Relaxed structures from a DFT study of these cases:
- HfCl4 adsorbed on a full inhibitor layer of (dimethylamino)trimethylsilane (bound by SiMe3(NMe2) → SiC5H14N* + ½ H2; 2.0 per nm²) on bare Cu(100)
- the reaction HfCl4 → HfCl3* + Cl* at a full inhibitor layer of (dimethylamino)trimethylsilane (bound by SiMe3(NMe2) → SiC5H14N* + ½ H2; 2.0 per nm²) on bare Cu(100)
- HfCl4 adsorbed on a full inhibitor layer of (dimethylamino)trimethylsilane (bound by SiMe3(NMe2) → SiC5H14N* + ½ H2; 2.0 per nm²), less one molecule per cell, on bare Cu(100)
- the reaction HfCl4 → HfCl3* + Cl* at a full inhibitor layer of (dimethylamino)trimethylsilane (bound by SiMe3(NMe2) → SiC5H14N* + ½ H2; 2.0 per nm²), less one molecule per cell, on bare Cu(100)

They can include metastable forms and reference structures, such as a clean host or a free molecule. Learned potentials proposed many of the starting structures, and made any amorphous part.

A slab (C5Cl4Cu64H14HfNSi), relaxed in r2SCAN+rVV10 with the first 32 atoms held:
90
Lattice="10.07 0 0 0 10.07 0 0 0 22.5" pbc="T T F"
Cu 1.259 1.259 6
Cu 3.776 1.259 6
Cu 6.294 1.259 6
Cu 8.811 1.259 6
Cu 1.259 3.776 6
Cu 3.776 3.776 6
Cu 6.294 3.776 6
Cu 8.811 3.776 6
Cu 1.259 6.294 6
Cu 3.776 6.294 6
Cu 6.294 6.294 6
Cu 8.811 6.294 6
Cu 1.259 8.811 6
Cu 3.776 8.811 6
Cu 6.294 8.811 6
Cu 8.811 8.811 6
Cu 0 0 7.78
Cu 2.518 0 7.78
Cu 5.035 0 7.78
Cu 7.552 0 7.78
Cu 0 2.518 7.78
Cu 2.518 2.518 7.78
Cu 5.035 2.518 7.78
Cu 7.552 2.518 7.78
Cu 0 5.035 7.78
Cu 2.518 5.035 7.78
Cu 5.035 5.035 7.78
Cu 7.552 5.035 7.78
Cu 0 7.552 7.78
Cu 2.518 7.552 7.78
Cu 5.035 7.552 7.78
Cu 7.552 7.552 7.78
Cu 3.77 1.223 9.544
Cu 6.291 1.22 9.536
Cu 3.762 3.794 9.529
Cu 1.271 1.28 9.558
Cu 8.808 1.277 9.555
Cu 1.242 3.798 9.596
Cu 6.332 3.812 9.556
Cu 8.811 3.78 9.57
Cu 1.218 6.291 9.614
Cu 3.803 6.303 9.592
Cu 6.287 6.281 9.618
Cu 8.827 6.297 9.589
Cu 1.245 8.791 9.588
Cu 3.789 8.812 9.582
Cu 6.268 8.807 9.579
Cu 8.829 8.793 9.578
Cu 5.032 2.522 11.149
Cu 7.541 7.558 11.245
Cu 2.488 0.01 11.283
Cu 7.584 0.007 11.262
Cu 0.003 0.057 11.261
Cu 0.002 2.505 11.289
Cu 2.559 2.521 11.327
Cu 7.489 2.474 11.318
Cu 2.532 5.026 11.29
Cu 2.51 7.536 11.269
Cu 5.043 0.105 11.434
Cu 5.046 4.969 11.383
Cu 7.593 5.004 11.397
Cu 10.058 5.017 11.423
Cu 5.024 7.509 11.402
Cu 0.004 7.619 11.507
C 8.947 4.976 13.134
H 7.919 5.35 13.339
Cl 4.919 8.811 13.294
H 8.959 3.958 13.543
H 2.294 5.848 13.493
H 8.504 9.328 13.507
Hf 5.141 2.732 13.588
N 9.901 7.738 13.63
H 7.768 7.721 13.663
H 0.806 9.609 13.771
H 1.888 8.216 13.895
C 8.604 8.349 13.991
Cl 5.209 5.022 14.124
C 0.904 8.596 14.178
Si 9.983 6.038 14.25
H 1.779 4.451 14.441
C 1.702 5.539 14.365
Cl 7.082 1.827 14.529
Cl 3.185 1.893 14.554
H 8.517 8.496 15.075
H 2.183 5.968 15.248
H 0.846 8.661 15.273
C 9.274 6.006 15.984
H 8.198 6.188 16.001
H 9.443 5.013 16.411
H 9.756 6.73 16.646

A slab (C5Cl4Cu64H14HfNSi), relaxed in r2SCAN+rVV10 with the first 32 atoms held:
90
Lattice="10.07 0 0 0 10.07 0 0 0 22.5" pbc="T T F"
Cu 1.259 1.259 6
Cu 3.776 1.259 6
Cu 6.294 1.259 6
Cu 8.811 1.259 6
Cu 1.259 3.776 6
Cu 3.776 3.776 6
Cu 6.294 3.776 6
Cu 8.811 3.776 6
Cu 1.259 6.294 6
Cu 3.776 6.294 6
Cu 6.294 6.294 6
Cu 8.811 6.294 6
Cu 1.259 8.811 6
Cu 3.776 8.811 6
Cu 6.294 8.811 6
Cu 8.811 8.811 6
Cu 0 0 7.78
Cu 2.518 0 7.78
Cu 5.035 0 7.78
Cu 7.552 0 7.78
Cu 0 2.518 7.78
Cu 2.518 2.518 7.78
Cu 5.035 2.518 7.78
Cu 7.552 2.518 7.78
Cu 0 5.035 7.78
Cu 2.518 5.035 7.78
Cu 5.035 5.035 7.78
Cu 7.552 5.035 7.78
Cu 0 7.552 7.78
Cu 2.518 7.552 7.78
Cu 5.035 7.552 7.78
Cu 7.552 7.552 7.78
Cu 3.764 1.227 9.543
Cu 6.293 1.225 9.532
Cu 3.768 3.792 9.53
Cu 1.284 1.272 9.574
Cu 8.813 1.279 9.553
Cu 1.246 3.797 9.591
Cu 6.337 3.808 9.553
Cu 8.816 3.78 9.569
Cu 1.222 6.305 9.638
Cu 3.784 6.299 9.585
Cu 6.283 6.274 9.612
Cu 8.828 6.298 9.588
Cu 1.247 8.789 9.605
Cu 3.771 8.811 9.559
Cu 6.262 8.812 9.572
Cu 8.829 8.795 9.572
Cu 5.045 2.517 11.153
Cu 7.52 7.565 11.236
Cu 2.49 0.013 11.323
Cu 7.577 0.008 11.255
Cu 0 0.057 11.267
Cu 0.009 2.504 11.287
Cu 7.5 2.475 11.315
Cu 2.535 5.016 11.29
Cu 2.504 7.534 11.32
Cu 5.041 7.512 11.349
Cu 5.059 0.092 11.393
Cu 2.571 2.532 11.35
Cu 5.056 4.969 11.381
Cu 7.6 5.007 11.384
Cu 10.065 5.014 11.429
Cu 10.037 7.63 11.521
C 8.946 4.923 13.135
Cl 4.152 8.783 13.108
H 7.882 5.186 13.337
H 9.043 3.899 13.523
H 2.205 6.035 13.525
H 8.16 9.215 13.474
Hf 4.877 2.784 13.579
H 7.556 7.544 13.568
N 9.679 7.745 13.644
H 0.41 9.694 13.807
C 8.32 8.237 13.946
H 1.592 8.399 14.033
Cl 5.101 5.06 14.144
C 0.567 8.699 14.242
Si 9.884 6.059 14.267
Cl 2.81 2.015 14.379
C 1.635 5.709 14.404
H 1.789 4.632 14.508
Cl 6.65 1.699 14.644
H 8.166 8.357 15.025
H 2.075 6.194 15.279
H 0.427 8.778 15.328
H 8.064 6.04 15.987
C 9.153 5.968 15.99
H 9.412 4.999 16.427
H 9.549 6.74 16.657
